Relaxed surfaces of Te2SiO8 (P2/c)

Miller indices refer to the conventional cell with roughly a = 5.0 Å, b = 5.0 Å, c = 12.0 Å, beta = 112.6°. A slab's termination, or an adsorbate's site, needn't be the most stable one. Unless it was free, the lattice is the bulk crystal's, which may come from another functional.

A (11-2) slab (48 O, 6 Si and 12 Te atoms), relaxed in r2SCAN with the first 26 atoms held:
66
Lattice="7.2176 0 0 3.3966 11.6064 0 0 0 25.8243" pbc="T T F"
O 5.76 8.114 11.024
O 4.125 1.782 11.208
O 6.7 1.782 11.208
O 8.462 7.057 11.393
O 8.793 9.768 11.879
Si 5.413 4.998 12.111
O 1.804 2.755 12.3
O 4.06 4.154 12.421
O 6.763 4.152 12.422
O 3.502 8.009 12.424
O 5.184 10.064 12.735
Te 3.608 2.376 12.912
Te 7.217 2.376 12.912
Te 5.306 8.179 12.912
Te 8.915 8.179 12.912
O 5.428 6.294 13.089
O 0.452 0.6 13.402
O 3.155 0.598 13.403
O 7.111 8.349 13.4
O 5.412 1.996 13.524
Si 5.199 11.36 13.713
O 9.037 6.59 13.945
O 9.368 9.302 14.432
O 3.091 2.97 14.616
O 7.733 2.97 14.616
O 4.853 8.244 14.8
O 1.796 4.942 7.552
O 2.425 6.229 7.794
O 5.161 1.412 8.686
O 3.006 2.846 8.801
Si 1.805 3.968 8.929
O 7.629 3.204 9.088
O 7.263 6.495 9.074
O 8.599 8.775 9.301
Te 7.146 1.228 9.394
Te 5.388 6.992 9.522
Te 3.547 1.163 9.571
Te 9.013 6.887 9.591
O 3.514 7.503 9.903
O 7.38 10.942 9.946
O 10.07 10.968 9.938
O 1.807 0.643 9.991
O 2.168 5.045 10.087
Si 8.761 10.09 10.259
O 5.304 5.395 10.536
O 5.227 10.979 15.296
O 5.408 3.885 15.456
Si 8.999 6.291 15.569
O 8.617 11.41 15.712
O 7.097 9.052 15.823
O 3.145 5.431 15.881
O 7.638 5.434 15.928
Te 8.83 9.54 16.221
Te 3.65 3.642 16.302
Te 7.143 3.592 16.308
Te 5.228 9.371 16.301
O 9.089 7.608 16.519
O 6.78 1.735 16.806
O 3.356 9.784 16.821
Si 5.388 0.887 16.905
O 4.1 1.894 16.987
O 1.792 3.306 17.005
O 4.779 4.568 17.831
O 8.162 10.242 17.992
O 5.938 3.904 18.069
O 8.841 11.5 18.261

A (110) slab (48 O, 6 Si and 12 Te atoms), relaxed in r2SCAN with the first 26 atoms held:
66
Lattice="7.2176 0 0 3.3975 11.474 0 0 0 26.0937" pbc="T T F"
O 4.854 3.6 11.158
O 7.523 9.871 11.323
O 10.098 9.871 11.323
O 2.151 4.669 11.489
O 1.82 1.978 12.07
Si 5.2 6.752 12.133
O 3.85 7.617 12.386
O 6.553 7.615 12.386
O 7.111 3.753 12.553
O 5.201 10.006 12.78
O 5.428 1.708 12.934
Te 1.698 3.6 13.047
Te 5.307 3.6 13.047
Te 3.397 9.337 13.047
Te 7.005 9.337 13.047
O 5.185 5.492 13.16
O 8.81 8.668 13.314
O 3.502 3.447 13.541
O 7.458 11.059 13.708
O 10.161 11.057 13.707
Si 5.413 0.448 13.96
O 1.576 5.222 14.024
O 1.244 2.531 14.605
O 3.913 8.803 14.77
O 6.488 8.803 14.77
O 5.76 3.601 14.936
O 8.872 6.742 7.575
O 8.181 5.509 7.915
O 6.561 11.128 7.906
O 2.981 8.695 8.82
Si 8.823 7.773 8.902
O 7.52 8.72 8.922
O 3.414 5.037 9.042
O 8.994 11.114 9.211
O 1.991 2.889 9.478
Te 7.043 10.498 9.5
Te 5.275 4.657 9.612
Te 1.679 4.833 9.679
Te 3.455 10.375 9.657
O 5.189 9.681 9.821
O 0.622 0.693 10.001
O 7.157 4.354 10.083
O 8.783 6.729 10.14
O 3.276 0.68 10.431
Si 1.944 1.603 10.466
O 5.239 6.294 10.57
O 5.374 0.906 15.523
Si 8.669 5.597 15.628
O 7.338 6.52 15.663
O 1.83 0.471 15.953
O 3.456 2.846 16.01
O 2.774 6.507 16.092
O 8.822 8.993 16.273
Te 1.717 2.368 16.415
Te 3.338 8.299 16.437
Te 5.338 2.543 16.482
O 1.405 4.312 16.616
Te 6.968 8.176 16.594
O 5.016 7.56 16.883
O 7.199 2.163 17.052
O 6.491 9.954 17.172
Si 5.188 10.901 17.192
O 3.812 9.979 17.274
O 2.432 1.691 18.179
O 7.45 7.546 18.188
O 1.742 0.458 18.518

A (010) slab (64 O, 8 Si and 16 Te atoms), relaxed in r2SCAN with the first 32 atoms held:
88
Lattice="10.208 0 0 4.8045 10.9595 0 0 0 24.4666" pbc="T T F"
O 1.597 0.56 10.637
O 6.7 0.56 10.637
O 5.91 4.92 10.637
O 11.014 4.92 10.637
Si 6.155 8.22 10.881
Si 11.259 8.22 10.881
O 4.193 0 11.323
O 9.297 0 11.323
O 3.313 5.48 11.323
O 8.417 5.48 11.323
O 5.188 7.321 11.827
O 10.292 7.321 11.827
O 7.123 9.119 11.827
O 12.227 9.119 11.827
Te 2.552 0 12.233
Te 7.656 0 12.233
Te 4.954 5.48 12.233
Te 10.058 5.48 12.233
O 2.786 1.841 12.639
O 7.89 1.841 12.639
O 4.72 3.639 12.639
O 9.824 3.639 12.639
O 0.911 0 13.144
O 6.014 0 13.144
O 6.596 5.48 13.144
O 11.7 5.48 13.144
Si 3.753 2.74 13.586
Si 8.857 2.74 13.586
O 3.999 6.04 13.83
O 9.103 6.04 13.83
O 8.312 10.4 13.83
O 13.416 10.4 13.83
Te 9.659 5.584 7.465
Te 12.859 10.855 7.465
O 8.001 1.778 7.658
O 9.713 3.702 7.658
O 0.06 0.043 7.791
O 7.447 5.437 7.791
O 3.314 1.43 7.869
O 4.192 4.05 7.869
O 11.585 5.523 7.97
O 10.934 10.917 7.97
O 3.488 0.147 8.532
O 4.018 5.333 8.532
Si 8.857 2.74 8.663
Si 3.753 2.74 8.833
O 9.32 6.251 9.172
O 13.199 10.188 9.172
O 9.808 1.873 9.628
O 7.906 3.606 9.628
Te 5.178 0.104 9.653
O 4.951 2.049 9.668
O 2.556 3.431 9.668
Te 12.536 5.376 9.653
Te 7.519 5.487 9.683
Te 15 10.952 9.683
O 7.011 7.302 9.855
O 12.22 7.282 9.906
O 5.3 9.138 9.855
O 10.299 9.158 9.906
O 4.714 1.802 14.56
O 9.713 1.822 14.612
O 2.793 3.678 14.56
O 8.002 3.658 14.612
Te 0.013 0.007 14.784
Te 7.494 5.472 14.784
Te 2.476 5.584 14.813
O 7.106 7.353 14.839
O 12.457 7.529 14.799
O 10.062 8.911 14.799
O 5.204 9.086 14.839
Te 9.834 10.855 14.813
O 1.813 0.771 15.295
O 5.693 4.708 15.295
Si 11.259 8.22 15.634
Si 6.155 8.22 15.803
O 10.994 5.627 15.934
O 11.525 10.812 15.934
O 4.078 0.043 16.496
O 3.428 5.437 16.496
O 10.82 6.91 16.598
O 11.698 9.529 16.598
O 7.566 5.523 16.675
O 14.953 10.916 16.675
O 5.3 7.258 16.809
O 7.011 9.181 16.809
Te 2.153 0.105 17.002
Te 5.353 5.375 17.002

A (11-1) slab (48 O, 6 Si and 12 Te atoms), relaxed in r2SCAN with the first 25 atoms held:
66
Lattice="7.2176 0 0 -0.2118 10.9616 0 0 0 25.1836" pbc="T T F"
O 5.185 7.362 10.738
O 1.82 3.684 10.808
O -0.106 5.526 10.837
O 5.413 0.621 11.661
O 3.85 9.191 12.038
O 6.553 9.189 12.038
Te 0 0.07 12.125
Te 3.608 0.07 12.125
O 4.854 4.991 12.135
O 2.151 6.11 12.114
Si 5.2 8.29 12.07
O 0.452 1.912 12.211
O 3.155 1.91 12.211
Si 1.805 2.811 12.179
O 1.592 10.48 12.588
O -0.107 5.575 13.412
O 5.185 7.417 13.441
O 1.82 3.739 13.511
O 4.125 0.104 13.929
O 6.7 0.105 13.929
Te 1.698 5.585 13.929
Te 5.307 5.585 13.929
O 1.576 7.432 14.346
O 5.428 3.754 14.417
O 3.502 5.595 14.445
O 1.666 6.729 7.742
O 1.547 0.465 7.75
O 5.271 4.21 7.793
Te 3.548 0.021 8.331
O 2.879 9.02 8.339
O 5.764 5.416 8.411
O 1.237 5.526 8.412
O 0.228 9.043 8.398
O 6.608 1.831 8.453
O 3.984 1.999 8.513
Te 6.966 10.929 8.561
Si 1.581 8.142 8.659
O 5.235 10.275 8.693
Si 5.327 2.827 8.759
O 3.503 5.503 9.749
O 3.188 0.03 10.224
O 5.447 3.512 10.222
O 1.566 7.507 10.151
O 0.542 0.089 10.314
Te 5.301 5.437 10.355
Te 1.707 5.592 10.352
O 1.736 0.725 15.023
O 5.908 6.232 15.642
O 0.093 9.248 15.585
Te 3.481 0.18 15.719
Te 7.21 0.184 15.737
O 1.33 4.958 15.697
Si 1.441 8.333 15.712
O 3.959 2.02 15.837
Si 5.3 2.948 15.836
O 2.783 9.278 15.819
O 6.669 2.046 16.014
O 5.111 10.635 16.312
O 3.532 6.366 16.917
O 1.182 7.418 17.045
O 4.979 3.981 17.063
Te 1.779 5.619 17.45
Te 5.368 5.843 17.433
O 2.387 0.576 17.485
O 0.999 10.852 17.496
O -0.055 5.158 17.916
